Relaxed surfaces of Ga2Pd6B (Fm-3m)

Miller indices refer to the conventional cell with roughly a = 8.0 Å. A slab's termination, or an adsorbate's site, needn't be the most stable one. Unless it was free, the lattice is the bulk crystal's, which may come from another functional.

A (111) slab (3 B, 6 Ga and 18 Pd atoms), relaxed in PBEsol with the first 9 atoms held:
27
Lattice="5.6137 0 0 -2.8069 4.8616 0 0 0 25.7913" pbc="T T F"
Ga 0 0 11.75
Pd 2.807 0.037 11.724
Pd 1.435 2.412 11.724
Pd 4.178 2.412 11.724
B 0 3.241 12.896
Ga 2.807 1.621 14.042
Pd 0 1.584 14.068
Pd -1.435 4.07 14.068
Pd 1.435 4.07 14.068
Pd 0 1.685 7.149
Pd -1.348 4.019 7.149
Pd 1.348 4.019 7.149
Ga 2.807 1.621 7.212
B 0 0 8.242
Ga 0 3.241 9.354
Pd 1.424 0.822 9.5
Pd 4.189 0.822 9.5
Pd 2.807 3.217 9.5
Pd 1.382 0.798 16.291
Pd 4.231 0.798 16.291
Pd 2.807 3.265 16.291
Ga 0 3.241 16.437
B 2.807 1.621 17.55
Ga 0 0 18.579
Pd -1.348 2.463 18.642
Pd 1.348 2.463 18.642
Pd 0 4.797 18.642

A (311) slab (5 B, 10 Ga and 30 Pd atoms), relaxed in PBEsol with the first 17 atoms held:
45
Lattice="5.6137 0 0 -2.8069 9.3093 0 0 0 25.079" pbc="T T F"
Ga 0 1.693 10.744
Pd 2.807 1.712 10.703
Pd -1.435 6.376 10.758
Pd 1.435 6.376 10.758
Ga 2.807 4.231 11.941
Pd -1.435 8.857 11.927
Pd 1.435 8.857 11.927
Pd 0 4.212 11.982
B 2.807 0.846 12.539
Ga 0 6.77 13.138
Pd 2.807 6.79 13.097
Pd 1.371 2.145 13.152
Pd 4.242 2.145 13.152
Ga 0 0 14.335
Pd -1.371 4.626 14.321
Pd 1.371 4.626 14.321
Pd 0 9.29 14.376
Pd 2.807 3.602 7.344
Ga 0 3.221 7.403
Pd -1.345 7.883 7.482
Pd 1.345 7.883 7.482
B 2.807 9.289 7.643
Pd 0 5.609 8.082
Pd 1.427 1.319 8.262
Pd 4.187 1.319 8.262
Ga 2.807 5.945 8.317
Pd 1.438 3.743 9.635
Pd 4.176 3.743 9.635
Ga 0 8.542 9.565
Pd 2.807 8.604 9.663
B 0 5.131 10.055
B 2.807 5.87 15.024
Pd 0 2.398 15.416
Pd -1.369 7.259 15.444
Pd 1.369 7.259 15.444
Ga 2.807 2.459 15.514
Pd 1.427 0.374 16.816
Pd 4.187 0.374 16.816
Ga 0 5.057 16.762
Pd 2.807 5.393 16.997
B 0 1.713 17.436
Pd 1.462 3.119 17.597
Pd 4.152 3.119 17.597
Pd 0 7.399 17.735
Ga 2.807 7.781 17.676

A (100) slab (3 B, 6 Ga and 18 Pd atoms), relaxed in PBEsol with the first 9 atoms held:
27
Lattice="5.6137 0 0 0 5.6137 0 0 0 24.2491" pbc="T T F"
Pd 1.371 1.371 11.109
Pd 4.242 1.371 11.109
B 2.807 2.807 11.109
Pd 1.371 4.242 11.109
Pd 4.242 4.242 11.109
Pd 0 0 13.049
Ga 2.807 0 13.094
Ga 0 2.807 13.094
Pd 2.807 2.807 13.14
B 0 0 7.019
Pd 1.427 1.427 7.235
Pd 4.186 1.427 7.235
Pd 1.427 4.186 7.235
Pd 4.186 4.186 7.235
Ga 2.807 0 9.007
Ga 0 2.807 9.007
Pd 2.807 2.807 9.107
Pd 0 0 9.175
B 0 0 15.12
Pd 1.438 1.438 15.084
Pd 4.176 1.438 15.084
Pd 1.438 4.176 15.084
Pd 4.176 4.176 15.084
Ga 2.807 0 16.893
Ga 0 2.807 16.893
Pd 2.807 2.807 17.046
Pd 0 0 17.138

A (211) slab (7 B, 14 Ga and 42 Pd atoms), relaxed in PBEsol with the first 23 atoms held:
63
Lattice="5.6137 0 0 0 13.7507 0 0 0 25.6608" pbc="T T F"
Ga 0 1.146 11.21
Pd 2.807 1.172 11.173
B 0 4.584 11.21
Ga 0 8.021 11.21
Pd 2.807 7.995 11.247
Pd 1.435 5.756 12.039
Pd 4.178 5.756 12.039
Pd 1.371 12.579 12.002
Pd 4.242 12.579 12.002
B 2.807 0 12.83
Ga 2.807 3.438 12.83
Pd 0 10.339 12.793
Ga 2.807 10.313 12.83
Pd 0 3.411 12.867
Pd 1.435 7.995 13.622
Pd 4.178 7.995 13.622
Pd 1.371 1.172 13.659
Pd 4.242 1.172 13.659
Pd 2.807 5.756 14.414
Ga 0 5.729 14.451
B 0 9.167 14.451
Ga 0 12.605 14.451
Pd 2.807 12.579 14.488
Pd 1.438 12.259 7.528
Pd 4.175 12.259 7.528
Pd 2.807 9.951 7.709
B 0 13.674 7.848
Ga 0 10.111 8.029
Ga 0 3.251 8.218
Pd 2.807 3.598 8.186
Pd 1.42 1.176 8.67
Pd 4.193 1.176 8.67
Pd 1.319 7.85 8.91
Pd 4.295 7.85 8.91
Pd 0 5.5 9.364
Ga 2.807 5.772 9.509
B 2.807 9.138 9.497
Ga 2.807 12.696 9.638
Pd 0 12.749 9.754
Pd 1.387 10.377 10.35
Pd 4.227 10.377 10.35
Pd 1.437 3.343 10.461
Pd 4.176 3.343 10.461
Pd 1.437 10.408 15.2
Pd 4.176 10.408 15.2
Pd 1.387 3.373 15.311
Pd 4.227 3.373 15.311
Pd 0 1.001 15.907
Ga 2.807 1.055 16.023
B 2.807 4.613 16.164
Ga 2.807 7.979 16.152
Pd 0 8.251 16.297
Pd 1.319 5.901 16.751
Pd 4.295 5.901 16.751
Pd 1.42 12.575 16.99
Pd 4.193 12.575 16.99
Ga 0 10.5 17.442
Pd 2.807 10.153 17.474
Ga 0 3.64 17.632
B 0 0.076 17.813
Pd 2.807 3.8 17.951
Pd 1.438 1.492 18.133
Pd 4.175 1.492 18.133
